Relaxed structures from a DFT study of interstitial H next to interstitial H in MgO (Fm-3m)

They can include metastable forms, forms that only their symmetry keeps from distorting, and reference structures, such as a clean host or a free molecule. Many lattices were held, and may come from another functional. Learned potentials proposed many of the starting structures, and made any amorphous part.

A supercell with the defect (2 H, 80 Mg and 80 O atoms, charge +1, net moment 1 μB), relaxed in HSE06:
162
Lattice="4.2038 8.4076 -8.4076 8.4076 8.4076 4.2038 8.4076 -8.4076 4.2038" pbc="T T T"
Mg 4.206 6.273 -6.321
O 6.305 6.29 -6.306
Mg 6.326 8.387 -6.337
O 8.41 2.098 -4.207
Mg 10.506 2.102 -4.207
O 12.618 2.096 -4.191
Mg 4.196 4.172 -4.203
O 6.308 4.178 -4.205
Mg 8.422 4.187 -4.206
O 10.518 4.194 -4.202
O 4.19 6.243 -4.203
Mg 6.326 6.204 -4.205
O 8.43 6.28 -4.205
Mg 10.522 6.289 -4.204
O 6.487 8.222 -4.204
Mg 8.505 8.386 -4.203
O 10.531 8.404 -4.204
O 8.466 10.524 -4.204
Mg 10.536 10.518 -4.203
O 10.525 12.625 -4.204
O 12.615 14.721 -4.198
Mg 6.302 0.004 -2.101
O 8.4 0.001 -2.103
Mg 10.48 0.001 -2.117
O 2.099 2.098 -2.096
Mg 4.203 2.097 -2.098
O 6.302 2.099 -2.1
Mg 8.395 2.103 -2.11
O 10.499 2.1 -2.101
Mg 12.593 2.122 -2.133
O 4.2 4.191 -2.097
Mg 6.306 4.188 -2.094
O 8.405 4.2 -2.102
Mg 10.504 4.21 -2.099
O 12.616 4.218 -2.101
Mg 14.715 4.238 -2.118
O 16.818 4.21 -2.095
O 6.302 6.292 -2.103
Mg 8.413 6.299 -2.104
O 10.513 6.309 -2.102
Mg 12.612 6.321 -2.111
O 14.717 6.318 -2.107
Mg 6.324 8.387 -2.072
O 8.418 8.41 -2.103
Mg 10.523 8.407 -2.094
O 12.616 8.41 -2.105
Mg 14.715 8.413 -2.106
Mg 8.437 10.508 -2.087
O 10.517 10.509 -2.101
Mg 12.615 10.505 -2.103
O 14.716 10.505 -2.109
Mg 10.515 12.605 -2.102
O 12.613 12.601 -2.104
Mg 14.718 12.594 -2.111
O 12.61 -0.004 -2.046
O 14.718 2.107 -2.046
Mg 10.449 -2.165 0.001
Mg 6.3 -2.102 0.004
O 8.392 -2.116 0
Mg 12.389 -0.228 0
Mg 0 -0.001 0
O 2.099 0.005 0.014
Mg 4.211 -0.001 0.001
O 6.303 -0.001 0.001
Mg 8.381 -0.009 -0.001
O 10.452 -0.014 0
H 14.112 0.602 -0.001
H 13.213 1.499 0
Mg 2.107 2.104 0.002
O 4.2 2.102 0.009
Mg 6.305 2.103 -0.001
O 8.387 2.105 0
Mg 10.413 2.123 -0.001
O 12.431 2.287 0
Mg 14.937 2.33 0
Mg 4.206 4.202 0.004
O 6.301 4.205 0.003
Mg 8.395 4.22 0
O 10.487 4.229 0
Mg 12.592 4.306 0
O 14.727 4.266 -0.001
Mg 16.876 4.267 -0.001
Mg 6.306 6.302 0.002
O 8.399 6.316 -0.002
Mg 10.496 6.322 0.001
O 12.609 6.331 0.001
Mg 14.721 6.338 -0.001
O 16.827 6.324 -0.001
Mg 18.929 6.319 -0.001
Mg 8.411 8.408 0.003
O 10.508 8.412 0.003
Mg 12.611 8.415 0.002
O 14.715 8.413 -0.001
Mg 16.815 8.415 -0.005
O 18.925 8.411 0.005
Mg 10.51 10.503 0.005
O 12.61 10.504 0.001
Mg 14.714 10.502 -0.002
O 10.498 12.593 0
O 12.607 -0.005 2.046
O 14.716 2.106 2.046
Mg 6.306 -4.21 2.101
O 8.407 -4.211 2.103
Mg 10.505 -4.217 2.107
Mg 4.211 -2.112 2.104
O 6.308 -2.108 2.101
Mg 8.4 -2.109 2.105
O 10.507 -2.109 2.095
Mg 12.61 -2.137 2.118
O 4.216 0.001 2.104
Mg 6.316 -0.004 2.096
O 8.402 -0.003 2.101
Mg 10.478 -0.001 2.116
Mg 4.235 2.104 2.088
O 6.312 2.105 2.102
Mg 8.397 2.106 2.107
O 10.497 2.101 2.099
Mg 12.591 2.123 2.132
Mg 6.313 4.211 2.098
O 8.406 4.21 2.102
Mg 10.502 4.214 2.099
O 12.612 4.219 2.102
Mg 14.711 4.236 2.117
O 16.816 4.205 2.094
O 6.307 6.313 2.1
Mg 8.407 6.312 2.102
O 10.507 6.314 2.106
Mg 12.608 6.323 2.111
O 14.712 6.316 2.104
Mg 16.809 6.312 2.102
O 18.917 6.304 2.109
O 8.406 8.411 2.105
Mg 10.508 8.411 2.106
O 12.609 8.412 2.109
Mg 8.408 -4.2 4.202
O 10.511 -4.207 4.209
O 8.412 -2.103 4.201
Mg 10.508 -2.1 4.2
O 12.61 -2.099 4.198
Mg 8.409 -0.001 4.204
O 10.513 0 4.194
Mg 12.607 -0.002 4.201
O 14.707 0.005 4.19
O 8.41 2.102 4.202
Mg 10.502 2.103 4.202
O 12.615 2.097 4.189
Mg 14.714 2.103 4.203
O 16.808 2.098 4.199
Mg 8.413 4.204 4.2
O 10.511 4.202 4.199
Mg 12.609 4.21 4.206
O 14.71 4.197 4.198
Mg 16.804 4.19 4.205
Mg 10.512 6.3 4.202
O 12.61 6.308 4.208
Mg 12.616 -2.09 6.3
O 12.615 0.003 6.299
Mg 14.714 0.003 6.303
Mg 12.613 2.099 6.302
O 14.715 2.099 6.303
Mg 16.815 2.099 6.308
O 12.614 4.195 6.301
